Relaxed surfaces of PtCd4 (Im-3m)

Miller indices refer to the conventional cell with roughly a = 6.1 Å. A slab's termination, or an adsorbate's site, needn't be the most stable one. Unless it was free, the lattice is the bulk crystal's, which may come from another functional.

A (211) slab with H added as an adsorbate (12 Cd, 1 H and 3 Pt atoms), relaxed in RPBE with the first 9 atoms held:
16
Lattice="5.5274 0 0 0 9.0262 0 0 0 22.1969" pbc="T T F"
Cd 4.541 2.21 6.12
Cd 2.831 4.68 7.063
Cd 2.89 0.042 7.179
Pt 0.068 4.433 7.335
Cd 0.935 6.814 8.311
Cd 0.979 2.214 8.569
Cd 4.606 4.603 9.848
Cd 4.606 8.843 9.848
Pt 1.842 8.947 9.848
Cd 2.837 2.275 11.003
Cd 2.707 6.787 11.318
Pt 3.673 4.495 12.433
Cd 0.885 0.207 12.502
Cd 0.912 4.561 12.631
Cd 4.584 2.196 13.644
H 3.765 5.433 13.738

A (211) slab with OH added as an adsorbate (12 Cd, 1 H, 1 O and 3 Pt atoms), relaxed in RPBE with the first 9 atoms held:
17
Lattice="5.5274 0 0 0 9.0262 0 0 0 22.1969" pbc="T T F"
Cd 4.541 2.21 6.12
Cd 2.831 4.68 7.063
Cd 2.89 0.042 7.179
Pt 0.068 4.433 7.335
Cd 0.935 6.814 8.311
Cd 0.979 2.214 8.569
Cd 4.606 4.603 9.848
Cd 4.606 8.843 9.848
Pt 1.842 8.947 9.848
Cd 2.714 2.187 11.172
Cd 2.834 6.778 11.302
Pt 3.624 4.443 12.366
Cd 0.81 8.706 12.408
Cd 0.864 4.666 12.629
Cd 4.432 2.444 13.897
O 5.503 0.529 14.304
H 4.973 8.898 14.788

A (211) slab (12 Cd and 3 Pt atoms), relaxed in RPBE with the first 9 atoms held:
15
Lattice="5.5274 0 0 0 9.0262 0 0 0 22.1969" pbc="T T F"
Cd 4.541 2.21 6.12
Cd 2.831 4.68 7.063
Cd 2.89 0.042 7.179
Pt 0.068 4.433 7.335
Cd 0.935 6.814 8.311
Cd 0.979 2.214 8.569
Cd 4.606 4.603 9.848
Cd 4.606 8.843 9.848
Pt 1.842 8.947 9.848
Cd 2.669 2.218 11.143
Cd 2.752 6.821 11.398
Pt 3.613 4.434 12.362
Cd 0.781 0.012 12.527
Cd 0.847 4.702 12.64
Cd 4.67 2.208 13.569
